Relaxed structures: P63mc Ru7B3(10-10) on I41/amd YSi2(001)

3 cells of Ru7B3(10-10) on 7 of YSi2(001), with [1-213] along [2-10]; the film is strained by +4.7% and −0.6% in the plane and −1.6% along its normal. The learned potential PET-MAD placed the film on the substrate, for up to three pairs of terminations. DFT then relaxed up to 6 Å on each side of the interface, with the rest of the substrate held and the rest of the film rigid, and the same atoms of each slab alone.

The interface (36 B, 84 Ru, 56 Si and 28 Y atoms), relaxed in r2SCAN+rVV10:
204
Lattice="3.9527 7.9054 0 -11.8582 3.9527 0 0 0 40.32" pbc="T T F"
Si -9.879 3.947 7.426
Si -5.926 3.947 7.426
Si -1.973 3.947 7.426
Si -9.879 7.899 7.426
Si -5.926 7.899 7.426
Si -1.973 7.899 7.426
Si 1.979 7.899 7.426
Y -3.948 1.974 8.522
Y 0.004 1.973 8.522
Y -7.901 5.926 8.522
Y -3.948 5.926 8.522
Y 0.004 5.926 8.522
Y -7.901 9.879 8.522
Y -3.948 9.879 8.522
Si -9.879 3.949 9.714
Si -5.926 3.949 9.714
Si -1.973 3.949 9.714
Si -9.879 7.902 9.714
Si -5.926 7.902 9.714
Si -1.973 7.902 9.714
Si 1.98 7.902 9.714
Si -1.973 1.973 10.963
Si -9.878 5.926 10.963
Si -5.926 5.926 10.963
Si -1.973 5.926 10.963
Si 1.98 5.926 10.963
Si -5.926 9.879 10.963
Si -1.973 9.879 10.963
Y -7.905 3.952 12.155
Y -3.953 3.951 12.155
Y 0 3.951 12.155
Y -7.905 7.904 12.155
Y -3.953 7.904 12.155
Y 0 7.904 12.155
Y 3.953 7.904 12.155
Si -5.929 1.976 13.272
Si -1.976 1.976 13.272
Si -9.882 5.929 13.272
Si -5.929 5.929 13.272
Si -1.976 5.929 13.272
Si 1.976 5.929 13.272
Si -5.929 9.882 13.272
Si -3.953 1.976 14.524
Si 0 1.976 14.524
Si -7.905 5.929 14.524
Si -3.953 5.929 14.524
Si 0 5.929 14.524
Si -7.905 9.882 14.524
Si -3.953 9.882 14.524
Y -5.942 3.972 15.62
Y -1.939 4.003 15.574
Y -1.98 7.911 15.629
Y 1.989 7.904 15.624
Y -9.877 3.946 15.691
Y -9.876 7.882 15.674
Y -5.933 7.895 15.693
Si -0.071 1.999 16.839
Si 0.055 5.999 16.849
Si -7.941 9.844 16.827
Si -7.868 5.842 16.888
Si -3.999 6.018 16.893
Si -3.853 9.88 16.914
Si -3.926 3.772 17.712
Si 0.012 8.174 17.952
Si -0.001 3.991 18.097
Si -7.96 7.826 18.115
Si 3.927 7.864 18.071
Si -7.863 3.927 18.278
Si -3.934 7.952 18.311
Y -1.872 6.06 18.924
Y -9.975 5.837 18.983
Y -6.002 9.813 18.99
Y -1.931 1.983 19.111
Y 1.93 6.012 19.077
Y -5.822 2.061 19.356
Y -5.996 5.987 19.474
Si -3.771 4.212 19.97
Si 0.153 7.886 20.377
Si -8.403 7.964 20.47
Si -11.55 3.869 20.768
Si -8.083 3.948 20.801
Si 1.007 3.915 20.761
Si -4.337 8.154 20.916
Si -1.628 4.107 21.029
Ru -0.31 2.131 21.618
Ru -3.288 6.034 21.551
Ru -0.136 5.936 21.728
Ru -5.821 10.284 21.681
Ru -9.152 6.082 21.875
Ru 2.123 7.691 21.872
Ru -4.22 3.313 22.026
Ru -6.723 7.526 21.997
Ru -2.985 9.947 22.013
B -2.388 7.852 22.095
B -2.469 2.069 22.217
B -5.209 6.132 22.224
B -7.948 10.231 22.286
Ru 2.374 4.85 22.642
Ru -0.493 8.657 22.578
B -9.122 4.14 22.654
B 0.127 4.074 22.656
Ru -6.858 4.816 22.744
Ru -1.912 3.978 23.347
Ru -11.168 4.111 23.304
Ru -4.405 8.022 23.344
B 0.774 7.059 23.444
B -5.752 3.102 23.485
B -8.296 7.127 23.48
Ru -4.428 5.218 24.036
Ru -1.932 6.78 23.99
Ru -7.05 9.285 24.045
Ru -1.778 1.312 24.113
Ru 0.776 2.792 24.103
Ru -4.502 10.676 24.138
Ru 0.212 5.329 24.515
Ru -3.905 2.711 24.617
Ru -8.986 5.319 24.563
Ru 2.675 6.741 24.562
Ru -6.488 6.754 24.603
Ru -2.387 9.251 24.594
B -1.127 3.079 25.109
B -3.759 6.994 25.068
B -6.419 11.032 25.097
Ru -9.064 8.036 25.341
Ru 0.116 8.007 25.297
Ru -6.445 4.088 25.362
Ru 0.309 0.807 25.922
Ru -2.323 4.766 25.914
Ru -4.949 8.694 25.917
B -4.395 3.979 26.228
B -0.662 6.219 26.27
B -9.877 6.261 26.288
B 2.153 7.945 26.25
B -7.045 7.958 26.254
B -3.29 10.206 26.293
Ru -2.181 2.049 26.71
Ru -8.996 3.47 26.692
Ru 0.232 3.475 26.683
Ru -4.799 5.997 26.698
Ru -2.394 7.405 26.676
Ru -7.498 9.98 26.676
Ru -5.164 2.095 26.896
Ru -7.799 6.048 26.896
Ru 1.424 6.048 26.896
Ru -6.476 4.071 28.04
Ru -9.111 8.024 28.04
Ru 0.112 8.024 28.04
Ru -3.511 4.039 28.239
Ru -10.297 5.426 28.242
Ru -1.074 5.426 28.242
Ru -6.146 7.991 28.239
Ru 3.077 7.991 28.239
Ru -3.709 9.379 28.242
B -3.078 2.017 28.703
B -8.557 4.246 28.657
B 0.666 4.246 28.657
B -5.713 5.97 28.703
B -1.97 8.199 28.657
B -8.348 9.922 28.703
Ru -0.98 2.74 28.992
Ru -3.615 6.692 28.992
Ru -6.25 10.645 28.992
Ru -5.114 2.086 29.584
Ru -7.749 6.039 29.584
Ru 1.474 6.039 29.584
B 0.155 1.192 29.892
B -2.48 5.145 29.892
B -5.115 9.098 29.892
Ru -7.685 3.252 30.326
Ru 1.538 3.252 30.326
Ru -5.162 4.742 30.327
Ru -1.097 7.205 30.326
Ru -7.797 8.695 30.327
Ru 1.426 8.695 30.327
Ru -3.082 3.294 30.837
Ru -5.717 7.247 30.837
Ru 3.506 7.247 30.837
Ru -9.767 4.733 30.854
Ru -0.544 4.733 30.854
Ru -3.179 8.686 30.854
B -7.086 5.052 31.426
B 2.138 5.052 31.426
B -0.498 9.005 31.426
Ru -0.438 1.958 31.833
Ru -3.073 5.911 31.833
Ru -5.708 9.864 31.833
Ru -5.617 2.814 32.144
Ru -8.252 6.767 32.144
Ru 0.971 6.767 32.144
B -3.918 4.062 32.7
B -10.145 5.879 32.674
B -0.922 5.879 32.674
B -6.553 8.014 32.7
B 2.67 8.014 32.7
B -3.558 9.832 32.674
Ru -2.955 1.519 32.779
Ru -8.154 3.949 32.801
Ru 1.069 3.949 32.801
Ru -5.59 5.471 32.779
Ru -1.566 7.901 32.801
Ru -8.225 9.424 32.779
Ru -10.946 3.9 32.97
Ru -1.723 3.9 32.97
Ru -4.358 7.853 32.97

The strained slab of P63mc Ru7B3(10-10) alone (36 B and 84 Ru atoms), relaxed in r2SCAN+rVV10:
120
Lattice="3.9527 7.9054 0 -11.8582 3.9527 0 0 0 25.6" pbc="T T F"
Ru -0.318 1.81 7.296
Ru -2.953 5.763 7.296
Ru -5.588 9.716 7.296
B -2.52 2.063 7.531
Ru -4.282 3.44 7.459
B -8.804 3.839 7.538
B 0.419 3.839 7.538
Ru -9.382 5.957 7.478
B -5.155 6.015 7.531
Ru -0.159 5.956 7.478
Ru -6.918 7.393 7.459
Ru 2.305 7.393 7.459
B -2.216 7.792 7.538
Ru -2.794 9.909 7.478
B -7.791 9.968 7.531
Ru -6.936 4.808 8.097
Ru 2.287 4.808 8.097
Ru -0.349 8.76 8.097
Ru -10.887 3.869 8.386
Ru -1.664 3.869 8.386
Ru -4.299 7.822 8.385
B -5.726 3.106 8.869
B -8.361 7.059 8.869
B 0.862 7.059 8.869
Ru -1.766 1.297 9.415
Ru 0.812 2.79 9.409
Ru -4.401 5.25 9.415
Ru -1.824 6.742 9.409
Ru -7.037 9.202 9.415
Ru -4.459 10.695 9.409
Ru -3.813 2.772 9.952
Ru -8.978 5.253 9.967
Ru 0.245 5.252 9.967
Ru -6.448 6.724 9.952
Ru 2.775 6.724 9.952
Ru -2.391 9.205 9.967
B -1.155 3.167 10.348
B -3.79 7.12 10.348
B -6.425 11.073 10.348
Ru -6.428 4.077 10.676
Ru -9.063 8.03 10.676
Ru 0.16 8.03 10.676
Ru 0.35 0.795 11.249
Ru -2.285 4.747 11.249
Ru -4.92 8.7 11.249
B -4.401 4.021 11.571
B -9.879 6.268 11.614
B -0.656 6.268 11.614
B -7.036 7.974 11.571
B 2.187 7.974 11.571
B -3.291 10.221 11.614
Ru -2.145 2.099 12.043
Ru -9.009 3.466 12.03
Ru 0.214 3.466 12.03
Ru -4.78 6.051 12.043
Ru -2.421 7.418 12.03
Ru -7.415 10.004 12.043
Ru -5.144 2.116 12.229
Ru -7.779 6.069 12.229
Ru 1.444 6.069 12.229
Ru -6.456 4.093 13.374
Ru -9.091 8.045 13.374
Ru 0.132 8.045 13.374
Ru -3.492 4.06 13.573
Ru -10.277 5.447 13.576
Ru -1.054 5.447 13.576
Ru -6.127 8.013 13.573
Ru 3.096 8.013 13.573
Ru -3.689 9.4 13.576
B -3.058 2.038 14.037
B -8.538 4.267 13.99
B 0.685 4.267 13.99
B -5.694 5.991 14.037
B -1.95 8.22 13.99
B -8.329 9.944 14.037
Ru -0.96 2.761 14.326
Ru -3.595 6.714 14.326
Ru -6.231 10.666 14.326
Ru -5.094 2.107 14.918
Ru -7.729 6.06 14.918
Ru 1.493 6.06 14.918
B 0.175 1.214 15.226
B -2.46 5.166 15.226
B -5.095 9.119 15.226
Ru -7.665 3.273 15.66
Ru 1.558 3.273 15.66
Ru -5.143 4.764 15.661
Ru -1.077 7.226 15.66
Ru -7.778 8.716 15.661
Ru 1.445 8.716 15.661
Ru -3.062 3.315 16.171
Ru -9.747 4.754 16.187
Ru -0.524 4.754 16.187
Ru -5.697 7.268 16.171
Ru 3.526 7.268 16.171
Ru -3.159 8.707 16.187
B -7.066 5.073 16.76
B 2.157 5.073 16.76
B -0.478 9.026 16.76
Ru -0.419 1.98 17.166
Ru -3.054 5.932 17.166
Ru -5.689 9.885 17.166
Ru -5.598 2.835 17.477
Ru -8.233 6.788 17.477
Ru 0.99 6.788 17.477
B -3.898 4.083 18.033
B -10.126 5.9 18.008
B -0.903 5.9 18.008
B -6.533 8.036 18.033
B 2.69 8.036 18.033
B -3.538 9.853 18.008
Ru -2.935 1.54 18.113
Ru -8.135 3.97 18.134
Ru 1.088 3.97 18.134
Ru -5.571 5.493 18.113
Ru -1.547 7.923 18.134
Ru -8.206 9.445 18.113
Ru -10.926 3.922 18.303
Ru -1.703 3.921 18.303
Ru -4.338 7.874 18.303

The interface (36 B, 84 Ru, 56 Si and 28 Y atoms), relaxed in r2SCAN+rVV10:
204
Lattice="3.9527 7.9054 0 -11.8582 3.9527 0 0 0 40.32" pbc="T T F"
Si -9.879 3.947 7.134
Si -5.926 3.947 7.134
Si -1.973 3.947 7.134
Si -9.879 7.899 7.134
Si -5.926 7.899 7.134
Si -1.973 7.899 7.134
Si 1.979 7.899 7.134
Y -3.948 1.974 8.23
Y 0.004 1.973 8.23
Y -7.901 5.926 8.23
Y -3.948 5.926 8.23
Y 0.004 5.926 8.23
Y -7.901 9.879 8.23
Y -3.948 9.879 8.23
Si -9.879 3.949 9.422
Si -5.926 3.949 9.422
Si -1.973 3.949 9.422
Si -9.879 7.902 9.422
Si -5.926 7.902 9.422
Si -1.973 7.902 9.422
Si 1.98 7.902 9.422
Si -1.973 1.973 10.671
Si -9.878 5.926 10.671
Si -5.926 5.926 10.671
Si -1.973 5.926 10.671
Si 1.98 5.926 10.671
Si -5.926 9.879 10.671
Si -1.973 9.879 10.671
Y -7.905 3.952 11.862
Y -3.953 3.951 11.862
Y 0 3.951 11.862
Y -7.905 7.904 11.862
Y -3.953 7.904 11.862
Y 0 7.904 11.862
Y 3.953 7.904 11.862
Si -5.929 1.976 12.98
Si -1.976 1.976 12.98
Si -9.882 5.929 12.98
Si -5.929 5.929 12.98
Si -1.976 5.929 12.98
Si 1.976 5.929 12.98
Si -5.929 9.882 12.98
Si -3.953 1.976 14.231
Si 0 1.976 14.231
Si -7.905 5.929 14.231
Si -3.953 5.929 14.231
Si 0 5.929 14.231
Si -7.905 9.882 14.231
Si -3.953 9.882 14.231
Y -5.979 3.957 15.334
Y -1.908 3.958 15.316
Y -9.871 7.907 15.322
Y -5.927 7.883 15.346
Y -2.021 7.911 15.32
Y 2.019 7.911 15.319
Y -9.872 3.949 15.353
Si 0.057 1.987 16.539
Si -3.94 9.879 16.55
Si -3.958 5.766 16.559
Si 0.112 6.089 16.552
Si -7.923 6.139 16.682
Si -7.917 9.537 16.698
Si -3.949 3.45 17.435
Si -0.055 8.528 17.393
Si -7.921 11.736 17.628
Si -7.957 4 17.716
Si 0.086 4.019 17.719
Si -4.058 7.849 17.707
Y -1.876 6.128 18.523
Si -7.819 7.814 18.505
Y -1.797 1.974 18.695
Y -5.945 9.942 18.744
Y -5.905 5.681 18.846
Y -9.916 5.877 18.883
Y 2 5.89 18.963
Y -2.201 9.852 19.018
Si -3.673 3.88 19.746
Si 0.093 8.172 19.736
Si -11.781 3.969 20.041
Si -4.028 7.489 20.05
Si -0.355 4.244 20.11
Ru -7.774 7.628 20.855
Ru -0.144 2.112 21.195
Si -7.808 3.586 21.223
B -9.941 3.679 21.25
Ru 1.925 7.91 21.164
Si 1.72 3.681 21.346
Ru -5.411 3.886 21.27
Ru -2.59 5.395 21.257
Ru -5.029 9.355 21.254
B -4.731 1.722 21.372
B -7.103 5.619 21.38
Si -1.482 7.547 21.388
Ru -2.858 2.634 21.793
B 2.202 6.004 21.84
Ru -5.294 6.584 21.944
Ru -7.556 10.338 21.903
B -1.175 3.987 22.05
Ru -9.155 5.506 22.035
Ru 0.136 5.769 22.134
B -3.709 8.027 22.08
B -6.612 8.573 22.527
Ru -2.596 9.718 22.49
B -1.379 1.222 22.742
B -4.084 4.889 22.74
Ru -0.145 8.572 23.215
Ru -9.283 8.565 23.328
Ru -9.268 3.143 23.358
Ru -6.807 4.633 23.385
Ru 0.141 3.306 23.491
Ru -2.6 7.113 23.484
Ru -4.635 3.159 23.849
Ru -11.349 4.647 23.784
Ru 2.042 7.169 23.819
Ru -2.162 4.579 23.886
Ru -7.259 7.083 23.875
Ru -4.821 8.513 23.915
B -8.787 5.051 24.161
B 0.646 5.199 24.221
B -1.979 8.975 24.361
Ru -2.044 1.976 24.579
Ru -4.689 5.866 24.608
Ru -7.29 9.864 24.596
Ru -7.178 2.636 25.225
Ru -9.725 6.564 25.229
Ru -0.498 6.58 25.221
B 0.007 1.923 25.446
B -5.547 4.136 25.523
B -2.65 5.865 25.515
B -8.149 8.109 25.524
B 1.103 8.111 25.512
B -5.324 9.829 25.502
Ru -9.686 3.943 25.974
Ru -0.485 3.94 26.002
Ru -7.301 5.315 25.99
Ru 1.959 5.329 25.972
Ru -3.091 7.901 26.003
Ru -0.646 9.264 25.978
Ru -3.428 3.949 26.197
Ru -6.073 7.906 26.191
Ru 3.202 7.924 26.153
Ru -2.104 1.992 27.306
Ru -4.74 5.945 27.306
Ru -7.375 9.898 27.306
Ru 0.86 1.96 27.506
Ru -5.925 3.347 27.509
Ru -1.775 5.912 27.506
Ru -8.56 7.3 27.509
Ru 0.663 7.3 27.509
Ru -4.41 9.865 27.506
B -4.181 2.178 27.922
B -6.816 6.131 27.922
B 2.407 6.131 27.922
B -10.564 3.882 27.972
B -1.341 3.882 27.972
B -3.976 7.835 27.972
Ru -8.517 4.684 28.265
Ru 0.706 4.684 28.265
Ru -1.929 8.636 28.265
Ru -3.389 3.969 28.885
Ru -6.024 7.922 28.885
Ru 3.199 7.922 28.885
B -7.3 2.961 29.064
B -9.935 6.914 29.064
B -0.713 6.914 29.064
Ru -3.318 1.228 29.616
Ru -0.829 2.665 29.624
Ru -5.954 5.181 29.616
Ru -3.464 6.617 29.624
Ru -8.589 9.133 29.616
Ru -6.099 10.57 29.624
Ru -5.438 2.706 30.185
Ru -10.608 5.179 30.201
Ru -1.385 5.179 30.201
Ru -8.073 6.659 30.185
Ru 1.15 6.659 30.185
Ru -4.02 9.132 30.201
B -2.678 2.946 30.774
Ru -7.956 3.923 30.777
Ru 1.267 3.923 30.777
B -5.313 6.899 30.774
Ru -1.368 7.875 30.777
B -7.948 10.851 30.774
Ru -1.238 0.687 31.431
Ru -3.873 4.64 31.431
Ru -6.508 8.592 31.431
Ru -3.874 1.768 32.126
B 0.465 1.952 32.078
Ru -1.092 3.393 32.143
B -5.766 3.75 32.066
Ru -6.509 5.721 32.126
Ru 2.714 5.721 32.126
B -2.17 5.905 32.078
Ru -3.728 7.346 32.143
B -8.401 7.703 32.066
B 0.822 7.703 32.066
B -4.805 9.857 32.078
Ru -6.363 11.299 32.143
Ru -9.104 5.634 32.491
Ru 0.119 5.634 32.491
Ru -2.516 9.586 32.491
Ru -7.764 3.546 33.233
Ru 1.459 3.546 33.233
Ru -1.176 7.499 33.233

The strained slab of P63mc Ru7B3(10-10) alone (36 B and 84 Ru atoms), relaxed in r2SCAN+rVV10:
120
Lattice="3.9527 7.9054 0 -11.8582 3.9527 0 0 0 25.6" pbc="T T F"
Ru 0.015 1.365 6.86
Ru -4.989 3.893 6.886
Ru -2.62 5.318 6.86
Ru -7.625 7.845 6.886
Ru 1.599 7.846 6.886
Ru -5.255 9.271 6.86
B -4.61 1.913 7.209
B -10.202 4.165 7.236
B -0.979 4.165 7.236
B -7.245 5.865 7.209
B 1.978 5.865 7.209
B -3.614 8.117 7.236
Ru -2.601 2.708 7.494
Ru -5.237 6.66 7.494
Ru -7.872 10.613 7.494
Ru -9.253 5.896 8.076
Ru -0.03 5.896 8.076
Ru -2.665 9.849 8.076
B -1.373 1.032 8.294
B -4.008 4.985 8.294
B -6.643 8.938 8.294
Ru -9.235 3.156 8.806
Ru -0.012 3.156 8.806
Ru -6.713 4.628 8.778
Ru -2.647 7.109 8.806
Ru -9.348 8.58 8.778
Ru -0.125 8.58 8.778
Ru -4.635 3.186 9.381
Ru -11.311 4.635 9.351
Ru -2.088 4.635 9.351
Ru -7.271 7.138 9.382
Ru 1.953 7.139 9.382
Ru -4.723 8.587 9.351
B -8.607 4.951 9.791
B 0.617 4.951 9.791
B -2.019 8.903 9.791
Ru -2.067 1.982 10.095
Ru -4.702 5.934 10.095
Ru -7.337 9.887 10.095
Ru -7.196 2.685 10.638
Ru -9.832 6.638 10.638
Ru -0.609 6.638 10.638
B -0.06 1.908 10.993
B -5.495 4.174 11.049
B -2.695 5.861 10.993
B -8.131 8.127 11.049
B 1.092 8.127 11.049
B -5.33 9.813 10.993
Ru -7.256 5.307 11.446
Ru 1.967 5.307 11.446
Ru -0.668 9.26 11.446
Ru -9.642 3.94 11.451
Ru -0.419 3.94 11.451
Ru -3.054 7.893 11.451
Ru -3.401 3.96 11.667
Ru -6.036 7.913 11.667
Ru 3.187 7.913 11.667
Ru -2.091 1.99 12.787
Ru -4.727 5.943 12.787
Ru -7.362 9.896 12.787
Ru 0.873 1.958 12.986
Ru -5.912 3.345 12.989
Ru -1.762 5.91 12.986
Ru -8.548 7.298 12.989
Ru 0.675 7.298 12.989
Ru -4.397 9.863 12.986
B -4.168 2.176 13.402
B -6.803 6.129 13.402
B 2.42 6.129 13.402
B -10.551 3.88 13.452
B -1.328 3.88 13.452
B -3.963 7.833 13.452
Ru -8.505 4.682 13.745
Ru 0.719 4.681 13.745
Ru -1.917 8.634 13.745
Ru -3.376 3.967 14.365
Ru -6.011 7.919 14.365
Ru 3.212 7.92 14.365
B -7.288 2.959 14.544
B -9.923 6.912 14.544
B -0.7 6.912 14.544
Ru -3.306 1.226 15.095
Ru -0.816 2.663 15.104
Ru -5.941 5.178 15.095
Ru -3.451 6.615 15.104
Ru -8.576 9.131 15.095
Ru -6.086 10.568 15.104
Ru -5.425 2.704 15.665
Ru -10.595 5.177 15.681
Ru -1.372 5.177 15.681
Ru -8.06 6.656 15.665
Ru 1.163 6.656 15.665
Ru -4.007 9.129 15.681
B -2.665 2.944 16.254
Ru -7.943 3.921 16.257
Ru 1.28 3.921 16.257
B -5.3 6.897 16.254
Ru -1.355 7.873 16.257
B -7.935 10.849 16.254
Ru -1.225 0.685 16.911
Ru -3.86 4.637 16.911
Ru -6.495 8.59 16.911
B -5.753 3.748 17.546
B -8.388 7.7 17.546
B 0.835 7.7 17.546
Ru -3.861 1.766 17.606
B 0.478 1.95 17.558
Ru -1.08 3.391 17.623
Ru -6.496 5.719 17.606
Ru 2.727 5.719 17.606
B -2.157 5.903 17.558
Ru -3.715 7.344 17.623
B -4.792 9.855 17.558
Ru -6.35 11.297 17.623
Ru -9.091 5.631 17.971
Ru 0.132 5.631 17.971
Ru -2.503 9.584 17.971
Ru -7.751 3.544 18.713
Ru 1.472 3.544 18.713
Ru -1.163 7.497 18.713

The interface (36 B, 84 Ru, 56 Si and 28 Y atoms), relaxed in r2SCAN+rVV10:
204
Lattice="3.9527 7.9054 0 -11.8582 3.9527 0 0 0 40.32" pbc="T T F"
Si -9.879 3.947 7.255
Si -5.926 3.947 7.255
Si -1.973 3.947 7.255
Si -9.879 7.899 7.255
Si -5.926 7.899 7.255
Si -1.973 7.899 7.255
Si 1.979 7.899 7.255
Y -3.948 1.974 8.351
Y 0.004 1.973 8.351
Y -7.901 5.926 8.351
Y -3.948 5.926 8.351
Y 0.004 5.926 8.351
Y -7.901 9.879 8.351
Y -3.948 9.879 8.351
Si -9.879 3.949 9.543
Si -5.926 3.949 9.543
Si -1.973 3.949 9.543
Si -9.879 7.902 9.543
Si -5.926 7.902 9.543
Si -1.973 7.902 9.543
Si 1.98 7.902 9.543
Si -1.973 1.973 10.792
Si -9.878 5.926 10.792
Si -5.926 5.926 10.792
Si -1.973 5.926 10.792
Si 1.98 5.926 10.792
Si -5.926 9.879 10.792
Si -1.973 9.879 10.792
Y -7.905 3.952 11.983
Y -3.953 3.951 11.983
Y 0 3.951 11.983
Y -7.905 7.904 11.983
Y -3.953 7.904 11.983
Y 0 7.904 11.983
Y 3.953 7.904 11.983
Si -5.929 1.976 13.101
Si -1.976 1.976 13.101
Si -9.882 5.929 13.101
Si -5.929 5.929 13.101
Si -1.976 5.929 13.101
Si 1.976 5.929 13.101
Si -5.929 9.882 13.101
Si -3.953 1.976 14.352
Si 0 1.976 14.352
Si -7.905 5.929 14.352
Si -3.953 5.929 14.352
Si 0 5.929 14.352
Si -7.905 9.882 14.352
Si -3.953 9.882 14.352
Y -5.941 3.913 15.506
Y -1.979 3.948 15.47
Y -9.857 3.966 15.456
Y -9.857 7.948 15.528
Y -5.927 7.9 15.46
Y -1.994 7.885 15.462
Y 1.955 7.915 15.524
Si -4.068 1.828 16.732
Si 0.087 2.192 16.696
Si -7.873 5.826 16.704
Si -3.88 5.85 16.679
Si -7.857 9.893 16.665
Si -3.976 9.928 16.731
Si -0.06 5.917 16.802
Si -11.769 4.066 17.823
Si -3.967 3.865 17.905
Si -3.874 7.85 17.852
Si -7.847 7.891 17.885
Si -7.844 3.876 18.181
Si -0.07 7.812 18.22
Si 0.03 4.059 18.277
Y -1.95 1.99 18.692
Y -5.958 5.891 18.89
Y -5.959 9.923 18.938
Y -9.698 5.961 18.95
Y 2.165 6.004 18.987
Y -2.068 9.724 19.189
Si -11.636 4.279 20.202
Y -1.698 5.917 20.172
Si -4.251 8.01 20.166
Si -4.104 3.666 20.331
Si -7.849 3.803 20.672
Si 0.925 3.925 20.729
Si -8.294 7.798 20.883
Si 0.609 7.945 20.975
Ru -4.598 5.973 21.235
Ru -7.655 10.023 21.211
Ru -2.216 2.255 21.272
Ru -7.448 5.764 21.904
Ru -4.799 1.917 21.997
Ru -9.885 4.209 21.997
Ru 1.56 5.878 21.965
Ru -5.922 8.153 21.99
Ru -3.188 8.203 22.233
Ru -0.818 0.29 22.282
Ru -0.67 4.244 22.414
B -5.385 10.142 22.398
Ru -3.302 4.21 22.453
B -0.086 2.257 22.601
B -5.726 4.784 22.786
B -2.657 6.258 22.752
Ru -7.263 3.123 22.928
Ru -9.803 7.084 22.865
B -8.477 8.866 22.851
B 0.859 8.89 22.926
Ru -0.655 7.149 23.001
B -8.72 5.391 23.611
B -2.108 9.42 23.709
Ru -7.215 10.404 23.693
B 0.504 5.519 23.778
Ru -4.682 6.429 23.755
Ru -1.925 2.444 23.882
Ru -7.296 7.69 24.304
Ru -4.759 9.106 24.281
Ru 0.567 1.198 24.377
Ru -4.783 3.692 24.398
Ru 1.804 7.63 24.423
Ru -2.063 5.134 24.529
Ru 2.417 5.128 24.819
Ru -6.885 5.169 24.776
Ru -9.197 3.719 24.887
Ru -2.65 7.664 24.921
Ru -0.295 9.117 24.86
Ru 0.123 3.725 24.96
B -6.635 9.363 25.433
B -1.29 1.341 25.491
B -4.025 5.404 25.474
Ru -9.294 6.426 25.618
Ru -6.756 2.454 25.668
Ru -0.142 6.445 25.723
Ru -7.901 11.07 26.227
Ru -2.683 3.166 26.279
Ru -5.27 7.137 26.25
B -7.306 6.337 26.549
B -4.736 2.41 26.581
B -10.13 4.645 26.588
B -0.928 4.594 26.596
B 1.908 6.343 26.555
B -3.563 8.583 26.612
Ru -0.012 1.857 27.022
Ru -5.082 4.421 27.03
Ru -2.647 5.81 27.022
Ru -7.718 8.374 27.03
Ru 1.505 8.374 27.03
Ru -5.282 9.762 27.022
Ru -8.054 4.454 27.228
Ru 1.169 4.454 27.228
Ru -1.466 8.407 27.228
Ru -6.731 2.478 28.372
Ru -9.366 6.43 28.372
Ru -0.143 6.43 28.372
Ru -3.769 2.447 28.56
Ru -10.558 3.839 28.575
Ru -1.335 3.839 28.575
Ru -6.404 6.399 28.56
Ru 2.819 6.399 28.56
Ru -3.97 7.792 28.575
B 0.408 2.667 28.967
B -5.993 4.38 29.018
B -2.227 6.619 28.967
B -8.628 8.332 29.018
B 0.595 8.332 29.018
B -4.862 10.572 28.967
Ru -1.26 1.173 29.363
Ru -3.896 5.126 29.363
Ru -6.531 9.079 29.363
Ru -8.03 4.453 29.896
Ru 1.193 4.453 29.896
Ru -1.442 8.406 29.896
B -2.717 3.492 30.208
B -5.353 7.445 30.208
B -7.988 11.398 30.208
Ru -5.403 3.167 30.665
Ru -10.598 5.637 30.662
Ru -1.375 5.637 30.662
Ru -8.038 7.119 30.665
Ru 1.185 7.119 30.665
Ru -4.01 9.589 30.662
Ru -3.325 1.677 31.198
Ru -0.826 3.124 31.237
Ru -5.96 5.63 31.198
Ru -3.461 7.076 31.237
Ru -8.595 9.583 31.198
Ru -6.096 11.029 31.237
B -7.34 3.516 31.688
B -9.976 7.468 31.688
B -0.753 7.468 31.688
Ru -0.705 0.429 32.008
Ru -3.34 4.382 32.008
Ru -5.975 8.334 32.008
Ru -8.55 5.196 32.506
Ru 0.673 5.196 32.506
Ru -1.963 9.148 32.506
B -4.315 2.643 32.787
B -10.53 4.407 32.782
B -1.307 4.407 32.782
B -6.95 6.596 32.787
B 2.273 6.596 32.787
B -3.942 8.36 32.782
Ru 0.914 2.447 33.117
Ru -5.954 3.861 33.121
Ru -1.721 6.4 33.117
Ru -8.589 7.814 33.121
Ru 0.634 7.814 33.121
Ru -4.356 10.352 33.117
